Relaxed crystal structures

CuAlOTe (P4/nmm), relaxed in r2SCAN+rVV10:
{"group": "P4/nmm", "origin": 2, "cell": {"a": 3.576, "c": 9.752}, "sites": [["Cu", "2a", 0.75, 0.25, 0], ["Al", "2c", 0.25, 0.25, 0.421], ["O", "2b", 0.75, 0.25, 0.5], ["Te", "2c", 0.25, 0.25, 0.8048]]}

LaCuPO (P4/nmm), relaxed in r2SCAN+rVV10:
{"group": "P4/nmm", "origin": 2, "cell": {"a": 4.022, "c": 8.325}, "sites": [["Cu", "2a", 0.75, 0.25, 0], ["La", "2c", 0.25, 0.25, 0.3508], ["O", "2b", 0.75, 0.25, 0.5], ["P", "2c", 0.25, 0.25, 0.8575]]}

SrCuPF (P4/nmm), relaxed in r2SCAN+rVV10:
{"group": "P4/nmm", "origin": 2, "cell": {"a": 3.995, "c": 8.461}, "sites": [["Cu", "2a", 0.75, 0.25, 0], ["Sr", "2c", 0.25, 0.25, 0.3311], ["F", "2b", 0.75, 0.25, 0.5], ["P", "2c", 0.25, 0.25, 0.8576]]}

SrCuPF (P4/nmm), relaxed in r2SCAN:
{"group": "P4/nmm", "origin": 2, "cell": {"a": 4.009, "c": 8.524}, "sites": [["Cu", "2a", 0.75, 0.25, 0], ["Sr", "2c", 0.25, 0.25, 0.3314], ["F", "2b", 0.75, 0.25, 0.5], ["P", "2c", 0.25, 0.25, 0.8588]]}

SrCuPH (P4/nmm), relaxed in r2SCAN+rVV10:
{"group": "P4/nmm", "origin": 2, "cell": {"a": 3.99, "c": 8.295}, "sites": [["Cu", "2a", 0.75, 0.25, 0], ["Sr", "2c", 0.25, 0.25, 0.3322], ["H", "2b", 0.75, 0.25, 0.5], ["P", "2c", 0.25, 0.25, 0.8527]]}

BaCuPH (P4/nmm), relaxed in r2SCAN+rVV10:
{"group": "P4/nmm", "origin": 2, "cell": {"a": 4.104, "c": 8.97}, "sites": [["Cu", "2a", 0.75, 0.25, 0], ["Ba", "2c", 0.25, 0.25, 0.3211], ["H", "2b", 0.75, 0.25, 0.5], ["P", "2c", 0.25, 0.25, 0.8718]]}

NaCuSeF (P4/nmm), relaxed in r2SCAN+rVV10:
{"group": "P4/nmm", "origin": 2, "cell": {"a": 4.101, "c": 8.089}, "sites": [["Cu", "2a", 0.75, 0.25, 0], ["Na", "2c", 0.25, 0.25, 0.4218], ["F", "2b", 0.75, 0.25, 0.5], ["Se", "2c", 0.25, 0.25, 0.8413]]}

SrCuAsH (P4/nmm), relaxed in r2SCAN+rVV10:
{"group": "P4/nmm", "origin": 2, "cell": {"a": 4.103, "c": 8.235}, "sites": [["Cu", "2a", 0.75, 0.25, 0], ["Sr", "2c", 0.25, 0.25, 0.3386], ["H", "2b", 0.75, 0.25, 0.5], ["As", "2c", 0.25, 0.25, 0.8407]]}

BaCuSbH (P4/nmm), relaxed in r2SCAN+rVV10:
{"group": "P4/nmm", "origin": 2, "cell": {"a": 4.518, "c": 8.604}, "sites": [["Cu", "2a", 0.75, 0.25, 0], ["Ba", "2c", 0.25, 0.25, 0.339], ["H", "2b", 0.75, 0.25, 0.5], ["Sb", "2c", 0.25, 0.25, 0.8479]]}

SrCuAsF (P4/nmm), relaxed in r2SCAN+rVV10:
{"group": "P4/nmm", "origin": 2, "cell": {"a": 4.081, "c": 8.558}, "sites": [["Cu", "2a", 0.75, 0.25, 0], ["Sr", "2c", 0.25, 0.25, 0.3373], ["F", "2b", 0.75, 0.25, 0.5], ["As", "2c", 0.25, 0.25, 0.8473]]}

YCuAsO (P4/nmm), relaxed in r2SCAN:
{"group": "P4/nmm", "origin": 2, "cell": {"a": 3.885, "c": 8.621}, "sites": [["Cu", "2a", 0.75, 0.25, 0], ["Y", "2c", 0.25, 0.25, 0.3718], ["O", "2b", 0.75, 0.25, 0.5], ["As", "2c", 0.25, 0.25, 0.8316]]}

YCuPO (P4/nmm), relaxed in r2SCAN:
{"group": "P4/nmm", "origin": 2, "cell": {"a": 3.859, "c": 8.208}, "sites": [["Cu", "2a", 0.75, 0.25, 0], ["Y", "2c", 0.25, 0.25, 0.364], ["O", "2b", 0.75, 0.25, 0.5], ["P", "2c", 0.25, 0.25, 0.842]]}

SmCuAsO (P4/nmm), relaxed in r2SCAN+rVV10:
{"group": "P4/nmm", "origin": 2, "cell": {"a": 3.978, "c": 8.386}, "sites": [["Cu", "2a", 0.75, 0.25, 0], ["Sm", "2c", 0.25, 0.25, 0.363], ["O", "2b", 0.75, 0.25, 0.5], ["As", "2c", 0.25, 0.25, 0.8374]]}

SrCuPF (P4/mmm), relaxed in r2SCAN+rVV10:
{"group": "P4/mmm", "cell": {"a": 4.028, "c": 16.338}, "sites": [["Sr", "1a", 0, 0, 0], ["P", "2h", 0.5, 0.5, 0.0682], ["Cu", "4i", 0, 0.5, 0.1526], ["P", "2g", 0, 0, 0.2253], ["Sr", "2h", 0.5, 0.5, 0.3247], ["F", "4i", 0, 0.5, 0.4118], ["Sr", "1b", 0, 0, 0.5]]}

SrCuPF (P4/nmm), relaxed in r2SCAN+rVV10:
{"group": "P4/nmm", "origin": 2, "cell": {"a": 4.047, "c": 24.121}, "sites": [["Cu", "2a", 0.75, 0.25, 0], ["P", "2c", 0.25, 0.25, 0.0531], ["Sr", "2c", 0.25, 0.25, 0.8949], ["P", "2c", 0.25, 0.25, 0.1487], ["Cu", "4f", 0.75, 0.25, 0.2055], ["P", "2c", 0.25, 0.25, 0.7457], ["Sr", "2c", 0.25, 0.25, 0.3217], ["F", "4f", 0.75, 0.25, 0.3804], ["Sr", "2c", 0.25, 0.25, 0.5601], ["F", "2b", 0.75, 0.25, 0.5]]}
